Relaxed structures from a DFT study of gaseous YMe2(OH); name: hydroxodimethylyttrium

They can include metastable forms and fragments. An ion may have rearranged or come apart. Learned potentials proposed many of the starting structures.

The neutral form of YMe2(OH) (2 C, 7 H, 1 O and 1 Y atoms, singlet), relaxed in ωB97X-D3(BJ):
11
pbc="F F F"
Y 0.519 0.216 0.343
C 0.745 -0.449 -1.921
H 0.209 -1.387 -2.124
H 1.777 -0.596 -2.267
H 0.311 0.299 -2.601
C -1.426 -0.577 1.441
H -2.261 0.128 1.323
H -1.775 -1.529 1.015
H -1.326 -0.736 2.523
O 1.423 1.9 0.996
H 1.804 2.729 1.271

The cation of YMe2(OH) (2 C, 7 H, 1 O and 1 Y atoms, charge +1, doublet), relaxed in ωB97X-D3(BJ):
11
pbc="F F F"
Y -0.371 1.066 -0.282
C 0.6 -0.38 -1.742
H -0.121 -0.996 -2.297
H 1.288 -1.067 -1.234
H 1.204 0.154 -2.487
C -1.347 -0.704 1.486
H -2.428 -0.61 1.542
H -0.922 -1.512 0.892
H -0.738 -0.238 2.259
O 1.018 1.967 0.734
H 1.816 2.319 1.13

The anion of YMe2(OH) (2 C, 7 H, 1 O and 1 Y atoms, charge -1, doublet), relaxed in ωB97X-D3(BJ):
11
pbc="F F F"
Y 0.855 -0.172 0.549
C 0.693 -0.426 -1.836
H 0.385 -1.449 -2.104
H 1.638 -0.231 -2.364
H -0.058 0.253 -2.268
C -1.38 -0.534 1.356
H -2.101 0.147 0.877
H -1.72 -1.558 1.139
H -1.481 -0.39 2.442
O 1.431 1.744 0.992
H 1.738 2.616 1.218

The neutral form of YMe(OH) (1 C, 4 H, 1 O and 1 Y atoms, doublet), relaxed in ωB97X-D3(BJ):
7
pbc="F F F"
Y -0.44 0.37 -1.271
C 1.233 -0.033 0.307
H 1.372 -1.105 0.507
H 2.206 0.346 -0.043
H 1.045 0.439 1.281
O -2.301 0.083 -0.622
H -3.115 -0.1 -0.16

The cation of YMe(OH) (1 C, 4 H, 1 O and 1 Y atoms, charge +1, singlet), relaxed in ωB97X-D3(BJ):
7
pbc="F F F"
Y -0.333 0.523 -1.3
C 1.141 -0.025 0.326
H 1.088 -1.092 0.582
H 2.186 0.186 0.056
H 0.94 0.516 1.261
O -2.106 0.08 -0.682
H -2.916 -0.187 -0.243

The anion of YMe(OH) (1 C, 4 H, 1 O and 1 Y atoms, charge -1, singlet), relaxed in ωB97X-D3(BJ):
7
pbc="F F F"
Y -0.446 0.389 -1.271
C 1.257 -0.025 0.337
H 1.348 -1.088 0.609
H 2.224 0.276 -0.102
H 1.141 0.541 1.274
O -2.31 0.03 -0.553
H -3.214 -0.124 -0.294
